Relaxed crystal structures

CaGe4O9 (C2), relaxed in HSE06:
{"group": "C2", "cell": {"a": 7.22, "b": 11.129, "c": 4.715, "beta": 116.08}, "sites": [["Ca", "2a", 0, 0, 0], ["Ge", "2a", 0, 0.6877, 0], ["Ge", "2b", 0, 0.5113, 0.5], ["Ge", "4c", 0.2248, 0.2868, 0.3168], ["O", "2a", 0, 0.231, 0], ["O", "4c", 0.1056, 0.8174, 0.8468], ["O", "4c", 0.143, 0.5734, 0.8731], ["O", "4c", 0.1999, 0.4216, 0.4895], ["O", "4c", 0.2206, 0.6749, 0.4013]]}

CaGe4O9 (P321), relaxed in HSE06:
{"group": "P321", "cell": {"a": 11.175, "c": 4.784}, "sites": [["Ca", "3e", 0.3213, 0, 0], ["Ge", "1a", 0, 0, 0], ["Ge", "2d", "1/3", "2/3", 0.1146], ["Ge", "3f", 0.8196, 0, 0.5], ["Ge", "6g", 0.6556, 0.1498, 0.3908], ["O", "3f", 0.5067, 0, 0.5], ["O", "6g", 0.783, 0.1085, 0.2864], ["O", "6g", 0.9412, 0.0973, 0.7616], ["O", "6g", 0.7487, 0.2579, 0.6663], ["O", "6g", 0.569, 0.1789, 0.118]]}

Rb4ZrTe4 (P42/nmc), relaxed in HSE06:
{"group": "P4_2/nmc", "origin": 2, "cell": {"a": 10.346, "c": 7.971}, "sites": [["Rb", "8g", 0.25, 0.0247, 0.5917], ["Zr", "2a", 0.75, 0.25, 0.75], ["Te", "8g", 0.25, 0.5323, 0.0552]]}

Li4Sn3O8 (R-3m), relaxed in HSE06:
{"group": "R-3m", "cell": {"a": 6.163, "c": 15.478}, "sites": [["Li", "3a", 0, 0, 0], ["Li", "3b", 0, 0, 0.5], ["Li", "6c", 0, 0, 0.36], ["Sn", "9d", 0.5, 0, 0.5], ["O", "6c", 0, 0, 0.2387], ["O", "18h", 0.1597, 0.8403, 0.0959]]}

Li4Sn3O8 (R-3m), relaxed in HSE06:
{"group": "R-3m", "cell": {"a": 6.138, "c": 14.832}, "sites": [["Li", "9e", 0.5, 0, 0], ["Li", "3b", 0, 0, 0.5], ["Sn", "9d", 0.5, 0, 0.5], ["O", "6c", 0, 0, 0.2488], ["O", "18h", 0.1626, 0.8374, 0.0954]]}

Th3OsTe2 (C2/m), relaxed in HSE06:
{"group": "C2/m", "cell": {"a": 7.633, "b": 12.836, "c": 7.955, "beta": 108.64}, "sites": [["Th", "4i", 0.3008, 0, 0.7949], ["Th", "8j", 0.2517, 0.3121, 0.792], ["Os", "4g", 0, 0.3348, 0], ["Te", "2a", 0, 0, 0], ["Te", "2d", 0, 0.5, 0.5], ["Te", "4h", 0, 0.1548, 0.5]]}

Th3OsTe2 (Pnma), relaxed in HSE06:
{"group": "Pnma", "cell": {"a": 12.709, "b": 4.163, "c": 13.904}, "sites": [["Th", "4c", 0.3479, 0.25, 0.0762], ["Th", "4c", 0.8862, 0.25, 0.0556], ["Th", "4c", 0.8795, 0.25, 0.7887], ["Os", "4c", 0.126, 0.25, 0.0799], ["Te", "4c", 0.6139, 0.25, 0.097], ["Te", "4c", 0.6301, 0.25, 0.7475]]}

Th3OsTe2 (Cmcm), no spin, relaxed in HSE06:
{"group": "Cmcm", "cell": {"a": 13.074, "b": 12.864, "c": 4.379}, "sites": [["Os", "4c", 0, 0.0925, 0.25], ["Th", "4c", 0, 0.3168, 0.25], ["Th", "8g", 0.1387, 0.885, 0.25], ["Te", "8g", 0.1693, 0.6277, 0.25]]}
